Relaxed point defects in Pd2Te3 (R-3m)

Each is one defect in a periodic cell, named by the atoms that it adds and removes. Nearby atoms may have rearranged, and its site needn't be the most stable one. Unless it was free, the lattice is the bulk crystal's, which may come from another functional.

One Pd vacancy (Pd27Te42), relaxed in r2SCAN+rVV10:
69
Lattice="8.0719 6.9904 0 -10.0898 3.4952 0 -20.1796 4.6603 16.7193" pbc="T T T"
Te -4.03 2.343 1.23
Te 0.034 2.328 1.239
Te -6.026 5.805 1.227
Te -2.034 5.819 1.228
Te -4.051 9.335 1.245
Te -0.001 9.286 1.23
Te 2.026 5.819 1.263
Pd -10.089 3.491 2.597
Pd -6.068 3.49 2.595
Pd -2.015 3.49 2.593
Pd -8.05 6.979 2.612
Pd -4.031 7 2.597
Pd -0.018 6.978 2.608
Pd 4.032 7.005 2.618
Te -12.117 4.665 3.978
Te -8.077 4.658 3.98
Te -4.045 4.658 3.988
Te -6.048 8.14 4.01
Te -10.105 8.158 4.001
Te -2.017 8.155 3.981
Te 2.009 8.162 4.007
Te -14.274 5.863 6.367
Te -5.918 5.939 6.402
Te -12.071 9.127 6.376
Te -8.081 9.334 6.601
Te -8.217 2.383 6.728
Te -3.905 9.425 6.744
Te -10.051 5.628 6.757
Pd -12.161 6.885 7.703
Pd -8.004 6.962 7.72
Pd -3.915 6.982 7.713
Pd -16.18 7.071 7.694
Pd -10.181 10.434 7.739
Pd -6.059 10.567 7.734
Pd -12.096 12.276 8.746
Pd -11.603 4.355 8.769
Pd -8.527 4.409 8.796
Pd -16.192 4.692 9.063
Pd -14.124 8.147 9.068
Pd -10.113 8.097 9.067
Pd -6.008 8.161 9.066
Te -13.843 5.656 9.859
Te -16.41 9.147 9.907
Te -12.116 9.669 9.853
Te -8.079 9.316 10.236
Te -18.128 5.837 10.396
Te -10.124 5.856 10.401
Te -14.143 12.77 10.403
Te -24.205 7.014 12.723
Te -16.143 7.014 12.731
Te -12.127 6.982 12.724
Te -18.146 10.489 12.731
Te -14.103 10.481 12.715
Te -10.099 10.482 12.728
Te -20.174 6.994 12.784
Pd -26.257 8.166 14.11
Pd -22.203 8.171 14.139
Pd -18.149 8.163 14.137
Pd -14.13 8.165 14.134
Pd -20.181 11.631 14.109
Pd -12.116 11.643 14.139
Pd -16.126 11.672 14.105
Te -22.209 5.847 15.495
Te -18.182 5.832 15.495
Te -24.252 9.326 15.506
Te -20.174 9.316 15.493
Te -16.138 9.359 15.486
Te -22.189 12.798 15.493
Te -18.175 12.822 15.465
